Relaxed structures from a DFT study of CCHC(C)CHCCHC adsorbed on Ru(10-11)

They can include metastable forms and reference structures, such as a clean host or a free molecule. Learned potentials proposed many of the starting structures, and made any amorphous part.

A slab (C8H3Ru56), relaxed in rev-vdW-DF2 with the first 28 atoms held:
67
Lattice="9.7555 0 0 -4.8777 9.4871 0 0 0 22.5" pbc="T T F"
Ru 3.493 0 6
Ru 8.371 1.355 6
Ru 3.493 2.711 6
Ru -1.385 4.066 6
Ru 3.493 5.421 6
Ru -1.385 6.777 6
Ru 3.493 8.132 6
Ru 0.866 0 6.343
Ru 5.743 1.355 6.343
Ru 0.866 2.711 6.343
Ru 5.744 4.066 6.343
Ru 0.866 5.421 6.343
Ru 5.744 6.777 6.343
Ru 0.866 8.132 6.343
Ru 7.241 0 8.058
Ru 2.363 1.355 8.058
Ru 7.241 2.711 8.058
Ru 2.363 4.066 8.058
Ru -2.515 5.421 8.058
Ru 2.363 6.777 8.058
Ru -2.515 8.132 8.058
Ru 4.614 0 8.401
Ru -0.264 1.355 8.401
Ru 4.614 2.711 8.401
Ru -0.264 4.066 8.401
Ru 4.614 5.421 8.401
Ru -0.264 6.777 8.401
Ru 4.614 8.132 8.401
Ru 6.091 1.359 10.137
Ru 1.232 2.709 10.125
Ru 6.075 4.074 10.134
Ru 6.08 6.783 10.123
Ru 1.232 8.146 10.132
Ru 1.239 5.424 10.152
Ru -3.671 9.476 10.155
Ru -1.408 8.121 10.443
Ru 8.346 -0.001 10.473
Ru 3.467 1.333 10.494
Ru -1.388 2.72 10.481
Ru 3.461 4.085 10.476
Ru -1.412 5.426 10.457
Ru 3.454 6.771 10.488
Ru 5.022 2.735 12.132
Ru 4.987 5.428 12.141
Ru 4.982 8.092 12.141
Ru 4.955 0.017 12.176
Ru 0.132 1.349 12.153
Ru 0.101 4.015 12.174
Ru 0.147 6.838 12.189
Ru 7.204 1.359 12.403
Ru 2.398 8.202 12.426
Ru 2.417 2.729 12.455
Ru 7.226 4.06 12.476
Ru 2.358 5.455 12.549
Ru -2.498 6.78 12.506
Ru -2.518 9.481 12.659
C -1.095 5.399 13.304
C -1.168 8.107 13.459
C 1.387 1.427 13.721
C 1.053 3.855 13.985
C -0.097 6.004 14.197
C -0.206 7.447 14.318
C 1.607 2.624 14.495
C 1.124 5.211 14.497
H 0.511 8.01 14.926
H 2.241 2.622 15.393
H 1.715 5.464 15.389

A slab (C8H3Ru56), relaxed in rev-vdW-DF2 with the first 28 atoms held:
67
Lattice="9.7555 0 0 -4.8777 9.4871 0 0 0 22.5" pbc="T T F"
Ru 3.493 0 6
Ru 8.371 1.355 6
Ru 3.493 2.711 6
Ru -1.385 4.066 6
Ru 3.493 5.421 6
Ru -1.385 6.777 6
Ru 3.493 8.132 6
Ru 0.866 0 6.343
Ru 5.743 1.355 6.343
Ru 0.866 2.711 6.343
Ru 5.744 4.066 6.343
Ru 0.866 5.421 6.343
Ru 5.744 6.777 6.343
Ru 0.866 8.132 6.343
Ru 7.241 0 8.058
Ru 2.363 1.355 8.058
Ru 7.241 2.711 8.058
Ru 2.363 4.066 8.058
Ru -2.515 5.421 8.058
Ru 2.363 6.777 8.058
Ru -2.515 8.132 8.058
Ru 4.614 0 8.401
Ru -0.264 1.355 8.401
Ru 4.614 2.711 8.401
Ru -0.264 4.066 8.401
Ru 4.614 5.421 8.401
Ru -0.264 6.777 8.401
Ru 4.614 8.132 8.401
Ru 1.231 0.001 10.137
Ru 6.096 1.355 10.105
Ru 1.218 5.441 10.12
Ru 6.1 6.776 10.122
Ru 1.198 8.138 10.131
Ru 1.232 2.712 10.153
Ru 6.084 4.066 10.162
Ru 8.338 0.002 10.457
Ru 3.482 1.351 10.46
Ru -1.393 2.719 10.48
Ru 3.454 4.081 10.456
Ru -1.401 5.399 10.491
Ru 3.483 6.79 10.486
Ru -1.41 8.135 10.482
Ru 4.998 0.012 12.124
Ru 0.095 6.816 12.146
Ru 0.112 1.272 12.227
Ru 4.958 2.736 12.197
Ru 5.015 5.375 12.208
Ru 4.993 8.113 12.164
Ru 0.171 4.123 12.285
Ru 2.362 5.56 12.443
Ru -2.563 6.762 12.413
Ru -2.48 9.44 12.421
Ru 7.207 1.41 12.468
Ru 2.371 2.635 12.493
Ru 7.276 4.082 12.493
Ru 2.341 8.133 12.496
C -1.077 2.737 13.328
C 3.69 4.109 13.338
C 3.57 9.48 13.391
C 1.438 3.805 14.052
C 9.36 0.576 14.332
C -0.221 2.012 14.273
C 2.701 4.544 14.309
C 1.025 2.642 14.706
H -4.615 9.458 14.967
H 2.89 5.156 15.199
H 1.591 2.219 15.545

A slab (C8H3Ru56), relaxed in rev-vdW-DF2 with the first 28 atoms held:
67
Lattice="9.7555 0 0 -4.8777 9.4871 0 0 0 22.5" pbc="T T F"
Ru 3.493 0 6
Ru 8.371 1.355 6
Ru 3.493 2.711 6
Ru -1.385 4.066 6
Ru 3.493 5.421 6
Ru -1.385 6.777 6
Ru 3.493 8.132 6
Ru 0.866 0 6.343
Ru 5.743 1.355 6.343
Ru 0.866 2.711 6.343
Ru 5.744 4.066 6.343
Ru 0.866 5.421 6.343
Ru 5.744 6.777 6.343
Ru 0.866 8.132 6.343
Ru 7.241 0 8.058
Ru 2.363 1.355 8.058
Ru 7.241 2.711 8.058
Ru 2.363 4.066 8.058
Ru -2.515 5.421 8.058
Ru 2.363 6.777 8.058
Ru -2.515 8.132 8.058
Ru 4.614 0 8.401
Ru -0.264 1.355 8.401
Ru 4.614 2.711 8.401
Ru -0.264 4.066 8.401
Ru 4.614 5.421 8.401
Ru -0.264 6.777 8.401
Ru 4.614 8.132 8.401
Ru 6.112 1.349 10.128
Ru 1.22 2.719 10.114
Ru 6.101 4.083 10.131
Ru 1.206 5.427 10.139
Ru 6.101 6.782 10.136
Ru 1.219 8.126 10.103
Ru -3.653 9.475 10.161
Ru 8.366 0.009 10.46
Ru 3.469 1.355 10.456
Ru 8.358 2.708 10.475
Ru 3.48 4.088 10.459
Ru -1.413 5.439 10.484
Ru 3.478 6.769 10.511
Ru -1.406 8.141 10.489
Ru 0.099 4.085 12.129
Ru 0.102 6.776 12.149
Ru 5.012 0.022 12.185
Ru 0.165 1.367 12.177
Ru 5.008 2.738 12.206
Ru 4.994 5.388 12.242
Ru 4.969 8.141 12.22
Ru 2.365 2.775 12.429
Ru 7.25 4.061 12.423
Ru -2.547 6.75 12.433
Ru 7.281 1.399 12.479
Ru 2.35 5.48 12.467
Ru 2.285 8.119 12.452
Ru -2.469 9.427 12.547
C 3.908 1.346 13.299
C 3.619 9.41 13.313
C 3.729 4.08 13.41
C 0.856 0.675 14.024
C 4.704 9.153 14.226
C 3.051 1.896 14.317
C 3.028 3.334 14.46
C 2.054 0.846 14.727
H 4.656 8.464 15.081
H 2.371 3.812 15.193
H 2.292 0.208 15.588

A slab (C8H3Ru56), relaxed in rev-vdW-DF2 with the first 28 atoms held:
67
Lattice="9.7555 0 0 -4.8777 9.4871 0 0 0 22.5" pbc="T T F"
Ru 3.493 0 6
Ru 8.371 1.355 6
Ru 3.493 2.711 6
Ru -1.385 4.066 6
Ru 3.493 5.421 6
Ru -1.385 6.777 6
Ru 3.493 8.132 6
Ru 0.866 0 6.343
Ru 5.743 1.355 6.343
Ru 0.866 2.711 6.343
Ru 5.744 4.066 6.343
Ru 0.866 5.421 6.343
Ru 5.744 6.777 6.343
Ru 0.866 8.132 6.343
Ru 7.241 0 8.058
Ru 2.363 1.355 8.058
Ru 7.241 2.711 8.058
Ru 2.363 4.066 8.058
Ru -2.515 5.421 8.058
Ru 2.363 6.777 8.058
Ru -2.515 8.132 8.058
Ru 4.614 0 8.401
Ru -0.264 1.355 8.401
Ru 4.614 2.711 8.401
Ru -0.264 4.066 8.401
Ru 4.614 5.421 8.401
Ru -0.264 6.777 8.401
Ru 4.614 8.132 8.401
Ru 1.252 0.003 10.082
Ru 1.22 2.705 10.134
Ru 1.236 5.442 10.111
Ru 1.218 8.136 10.12
Ru 6.083 1.362 10.152
Ru 6.101 4.064 10.151
Ru 6.114 6.79 10.157
Ru 8.341 0.024 10.486
Ru 3.462 1.357 10.477
Ru 8.325 2.699 10.467
Ru 3.48 4.072 10.473
Ru -1.414 5.425 10.465
Ru 3.479 6.777 10.452
Ru -1.387 8.139 10.466
Ru 4.972 2.681 12.143
Ru 0.119 9.471 12.146
Ru 0.128 1.373 12.199
Ru 0.114 4.1 12.19
Ru 4.987 5.417 12.185
Ru 0.094 6.764 12.213
Ru 4.959 8.194 12.152
Ru 2.305 0.001 12.406
Ru 2.37 2.717 12.418
Ru 2.347 5.401 12.44
Ru 7.199 1.304 12.453
Ru 2.324 8.124 12.49
Ru -2.532 6.847 12.553
Ru 7.215 3.964 12.658
C 3.817 6.924 13.3
C -0.756 2.683 13.412
C -1.112 5.487 13.387
C 5.997 6.058 14.075
C 4.575 6.195 14.27
C -1.453 3.24 14.505
C -1.722 4.686 14.457
C 6.652 4.963 14.739
H 4.081 5.609 15.061
H 7.815 2.632 15.277
H 6.113 4.34 15.464

A slab (C8H3Ru56), relaxed in rev-vdW-DF2 with the first 28 atoms held:
67
Lattice="9.7555 0 0 -4.8777 9.4871 0 0 0 22.5" pbc="T T F"
Ru 3.493 0 6
Ru 8.371 1.355 6
Ru 3.493 2.711 6
Ru -1.385 4.066 6
Ru 3.493 5.421 6
Ru -1.385 6.777 6
Ru 3.493 8.132 6
Ru 0.866 0 6.343
Ru 5.743 1.355 6.343
Ru 0.866 2.711 6.343
Ru 5.744 4.066 6.343
Ru 0.866 5.421 6.343
Ru 5.744 6.777 6.343
Ru 0.866 8.132 6.343
Ru 7.241 0 8.058
Ru 2.363 1.355 8.058
Ru 7.241 2.711 8.058
Ru 2.363 4.066 8.058
Ru -2.515 5.421 8.058
Ru 2.363 6.777 8.058
Ru -2.515 8.132 8.058
Ru 4.614 0 8.401
Ru -0.264 1.355 8.401
Ru 4.614 2.711 8.401
Ru -0.264 4.066 8.401
Ru 4.614 5.421 8.401
Ru -0.264 6.777 8.401
Ru 4.614 8.132 8.401
Ru 6.081 1.355 10.132
Ru 1.233 2.72 10.14
Ru 6.067 4.066 10.132
Ru 1.226 5.433 10.132
Ru 6.086 6.786 10.143
Ru 1.219 8.146 10.143
Ru -3.649 9.47 10.133
Ru 8.34 2.724 10.443
Ru 8.336 0.001 10.464
Ru 3.456 1.334 10.5
Ru 3.461 4.081 10.461
Ru -1.422 5.422 10.487
Ru 3.451 6.774 10.478
Ru -1.401 8.109 10.459
Ru 0.105 1.333 12.114
Ru 4.985 2.723 12.131
Ru 4.982 5.403 12.137
Ru 5.001 8.095 12.127
Ru 4.975 0.018 12.195
Ru 0.145 4.103 12.187
Ru 0.119 6.821 12.213
Ru 2.4 5.468 12.439
Ru 2.382 8.165 12.42
Ru 7.232 1.337 12.482
Ru 2.369 2.751 12.522
Ru 7.22 4.066 12.477
Ru -2.521 6.729 12.502
Ru 2.354 0.038 12.622
C -1.135 2.719 13.294
C -1.179 8.158 13.382
C 1.302 1.357 13.721
C -0.986 5.799 13.861
C -0.148 3.304 14.203
C -0.635 7.159 14.264
C -0.115 4.737 14.363
C 1.102 2.525 14.495
H 0.747 5.11 14.941
H 0.007 7.378 15.133
H 1.704 2.784 15.374
